Relaxed structures: Pm-3m KHgF3(100) on Pmc21 ScAlN2(010) [wurtzite (10-10)]

3 cells of KHgF3(100) on 4 of ScAlN2(010), with [011] along [100]; the film is strained by +4.2% and +3.1% in the plane and −2.2% along its normal. The learned potential PET-MAD placed the film on the substrate, for up to three pairs of terminations. DFT then relaxed up to 6 Å on each side of the interface, with the rest of the substrate held and the rest of the film rigid, and the same atoms of each slab alone.

The interface (32 Al, 45 F, 15 Hg, 15 K, 64 N and 32 Sc atoms), relaxed in r2SCAN+rVV10:
203
Lattice="-6.6435 0 0 -3.3217 -9.8678 0 0 0 56" pbc="T T F"
N -6.65 -7.006 6.636
N -3.328 -7.006 6.636
Sc -6.649 -4.965 6.61
Sc -3.327 -4.965 6.61
N -6.65 -2.072 6.636
N -3.328 -2.072 6.636
Sc -6.649 -0.031 6.61
Sc -3.327 -0.031 6.61
Al -8.311 -7.435 7.473
Al -4.989 -7.435 7.473
Al -4.989 -2.501 7.473
Al -1.668 -2.501 7.473
N -8.311 -9.357 7.617
N -4.989 -9.357 7.617
N -4.989 -4.423 7.617
N -1.667 -4.423 7.617
N -8.31 -6.898 9.287
N -4.988 -6.898 9.287
N -4.988 -1.964 9.287
N -1.666 -1.964 9.287
Al -8.309 -5.023 9.407
Al -4.988 -5.023 9.407
Al -4.988 -0.09 9.407
Al -1.666 -0.09 9.407
N -6.648 -9.559 10.312
N -3.326 -9.559 10.312
N -6.648 -4.625 10.312
N -3.326 -4.625 10.312
Sc -6.647 -7.395 10.359
Sc -3.325 -7.395 10.359
Sc -6.647 -2.461 10.359
Sc -3.325 -2.461 10.359
Sc -6.644 -9.865 12.428
Sc -3.322 -9.865 12.428
Sc -6.644 -4.931 12.428
Sc -3.322 -4.931 12.428
N -6.644 -7.093 12.476
N -3.322 -7.093 12.476
N -6.644 -2.159 12.476
N -3.322 -2.159 12.476
Al -8.304 -7.493 13.403
Al -4.983 -7.493 13.403
Al -4.983 -2.559 13.403
Al -1.661 -2.559 13.403
N -8.304 -9.371 13.522
N -4.983 -9.371 13.522
N -4.983 -4.437 13.522
N -1.661 -4.437 13.522
N -8.304 -6.904 15.174
N -4.983 -6.904 15.174
N -4.983 -1.97 15.174
N -1.661 -1.97 15.174
Al -8.304 -5.026 15.293
Al -4.983 -5.026 15.293
Al -4.983 -0.092 15.293
Al -1.661 -0.092 15.293
N -6.644 -9.56 16.221
N -3.322 -9.56 16.221
N -6.644 -4.626 16.221
N -3.322 -4.626 16.221
Sc -6.644 -7.398 16.268
Sc -3.322 -7.398 16.268
Sc -6.644 -2.464 16.268
Sc -3.322 -2.464 16.268
Sc -6.644 -9.865 18.344
Sc -3.322 -9.865 18.344
Sc -6.644 -4.931 18.344
Sc -3.322 -4.931 18.344
N -6.644 -7.093 18.392
N -3.322 -7.093 18.392
N -6.644 -2.159 18.392
N -3.322 -2.159 18.392
Al -8.304 -7.493 19.319
Al -4.983 -7.493 19.319
Al -4.983 -2.559 19.319
Al -1.661 -2.559 19.319
N -8.304 -9.371 19.438
N -4.983 -9.371 19.438
N -4.983 -4.437 19.438
N -1.661 -4.437 19.438
N -8.304 -6.904 21.09
N -4.983 -6.904 21.09
N -4.983 -1.97 21.09
N -1.661 -1.97 21.09
Al -8.304 -5.026 21.209
Al -4.983 -5.026 21.209
Al -4.983 -0.092 21.209
Al -1.661 -0.092 21.209
N -6.644 -9.56 22.136
N -3.322 -9.56 22.136
N -6.644 -4.626 22.136
N -3.322 -4.626 22.136
Sc -6.644 -7.398 22.184
Sc -3.322 -7.398 22.184
Sc -6.644 -2.464 22.184
Sc -3.322 -2.464 22.184
Sc -6.632 -0.005 24.238
Sc -3.3 -0.018 24.227
N -6.623 -7.055 24.296
N -3.306 -7.07 24.288
Sc -6.628 -4.916 24.269
Sc -3.308 -4.923 24.263
N -6.626 -2.173 24.301
N -3.302 -2.181 24.293
Al -8.287 -7.466 25.225
Al -4.963 -7.465 25.233
Al -4.962 -2.567 25.247
Al -1.642 -2.572 25.247
N -8.276 -9.352 25.272
N -4.977 -9.351 25.301
N -1.651 -4.455 25.387
N -4.964 -4.448 25.386
N -8.311 -6.946 27.012
N -4.922 -6.926 27.015
N -4.926 -1.952 26.991
N -1.653 -1.96 26.988
Al -4.954 -0.068 27.016
Al -1.639 -0.074 27.051
Al -8.305 -5.069 27.151
Al -4.941 -5.046 27.153
N -3.283 -9.67 27.937
N -6.627 -9.438 27.909
N -6.628 -4.712 28.077
N -3.3 -4.59 28.085
Sc -3.295 -7.619 28.209
Sc -6.607 -7.213 28.193
Sc -3.285 -2.451 28.195
Sc -6.611 -2.006 28.2
F -4.98 -7.516 29.651
F -8.244 -7.346 29.685
F -4.855 -2.226 29.682
F -1.764 -2.023 29.657
Hg -6.878 -9.73 29.899
Hg -3.528 -5.311 30.095
Hg -6.873 -4.219 30.115
F -5.218 -5.077 31.523
F -1.916 -4.444 31.54
F -4.004 -0.075 31.895
F -3.252 -6.864 31.985
F -6.597 -2.639 31.982
K -3.473 -9.71 32.295
K -3.903 -2.958 32.431
K -7.209 -6.478 32.507
Hg -6.984 -9.685 34.149
F -8.645 -8.04 34.149
F -5.323 -8.04 34.149
Hg -3.662 -6.396 34.149
F -5.323 -4.751 34.149
F -2.001 -4.751 34.149
Hg -6.984 -3.107 34.149
F -5.323 -1.462 34.149
F -2.002 -1.462 34.149
F -6.984 -9.685 36.354
K -3.662 -9.685 36.354
K -6.984 -6.396 36.354
F -3.662 -6.396 36.354
F -6.984 -3.107 36.354
K -3.662 -3.107 36.354
Hg -6.984 -9.685 38.56
F -8.645 -8.04 38.56
F -5.323 -8.04 38.56
Hg -3.662 -6.396 38.56
F -5.323 -4.751 38.56
F -2.001 -4.751 38.56
Hg -6.984 -3.107 38.56
F -5.323 -1.462 38.56
F -2.002 -1.462 38.56
F -6.984 -9.685 40.765
K -3.662 -9.685 40.765
K -6.984 -6.396 40.765
F -3.662 -6.396 40.765
F -6.984 -3.107 40.765
K -3.662 -3.107 40.765
Hg -6.984 -9.685 42.97
F -8.645 -8.04 42.97
F -5.323 -8.04 42.97
Hg -3.662 -6.396 42.97
F -5.323 -4.751 42.97
F -2.001 -4.751 42.97
Hg -6.984 -3.107 42.97
F -5.323 -1.462 42.97
F -2.002 -1.462 42.97
K -3.861 -9.712 44.897
K -7.183 -6.423 44.897
K -3.861 -3.134 44.897
F -6.609 -9.621 45.139
F -3.287 -6.332 45.139
F -6.609 -3.042 45.139
F -4.862 -8.121 46.973
F -8.183 -4.832 46.973
F -4.862 -1.543 46.973
Hg -6.585 -9.612 47.372
F -8.039 -7.78 47.359
Hg -3.263 -6.322 47.372
F -4.718 -4.491 47.359
Hg -6.585 -3.033 47.372
F -1.396 -1.201 47.359
K -9.72 -9.426 48.756
K -6.399 -6.137 48.756
K -3.077 -2.847 48.756
F -3.873 -6.902 49.357
F -7.195 -3.612 49.357
F -3.873 -0.323 49.357

The strained slab of Pm-3m KHgF3(100) alone (45 F, 15 Hg and 15 K atoms), relaxed in r2SCAN+rVV10:
75
Lattice="-6.6435 0 0 -3.3217 -9.8678 0 0 0 33.6" pbc="T T F"
F -8.795 -7.55 6.816
F -3.043 -1.055 7.145
F -2.402 -4.032 7.333
Hg -7.354 -9.072 7.354
Hg -3.804 -6.303 7.426
Hg -1.067 -2.522 7.354
F -6.331 -1.052 7.483
F -5.266 -4.889 7.655
F -5.566 -7.842 8.062
K -4.349 -2.652 9.034
F -6.867 -3.276 9.412
F -7.656 -9.821 9.459
F -2.957 -6.765 9.46
K -7.001 -6.007 9.65
K -3.631 -9.41 9.832
Hg -6.96 -9.66 11.6
F -8.621 -8.016 11.6
F -5.299 -8.016 11.6
Hg -3.638 -6.371 11.6
F -5.299 -4.727 11.6
F -1.977 -4.727 11.6
Hg -6.96 -3.082 11.6
F -5.299 -1.437 11.6
F -1.977 -1.437 11.6
F -6.96 -9.66 13.805
K -3.638 -9.66 13.805
K -6.96 -6.371 13.805
F -3.638 -6.371 13.805
F -6.96 -3.082 13.805
K -3.638 -3.082 13.805
Hg -6.96 -9.66 16.01
F -8.621 -8.016 16.01
F -5.299 -8.016 16.01
Hg -3.638 -6.371 16.01
F -5.299 -4.727 16.01
F -1.977 -4.727 16.01
Hg -6.96 -3.082 16.01
F -5.299 -1.437 16.01
F -1.977 -1.437 16.01
F -6.96 -9.66 18.215
K -3.638 -9.66 18.215
K -6.96 -6.371 18.215
F -3.638 -6.371 18.215
F -6.96 -3.082 18.215
K -3.638 -3.082 18.215
Hg -6.96 -9.66 20.421
F -8.621 -8.016 20.421
F -5.299 -8.016 20.421
Hg -3.638 -6.371 20.421
F -5.299 -4.727 20.421
F -1.977 -4.727 20.421
Hg -6.96 -3.082 20.421
F -5.299 -1.437 20.421
F -1.977 -1.437 20.421
K -3.837 -9.687 22.348
K -7.159 -6.398 22.348
K -3.837 -3.109 22.348
F -6.585 -9.596 22.589
F -3.263 -6.307 22.589
F -6.585 -3.018 22.589
F -4.837 -8.096 24.423
F -8.159 -4.807 24.423
F -4.837 -1.518 24.423
Hg -6.561 -9.587 24.822
F -8.015 -7.755 24.81
Hg -3.239 -6.298 24.822
F -4.694 -4.466 24.81
Hg -6.561 -3.009 24.822
F -1.372 -1.177 24.81
K -9.696 -9.401 26.207
K -6.374 -6.112 26.207
K -3.053 -2.823 26.207
F -3.849 -6.877 26.808
F -7.171 -3.587 26.808
F -3.849 -0.298 26.808
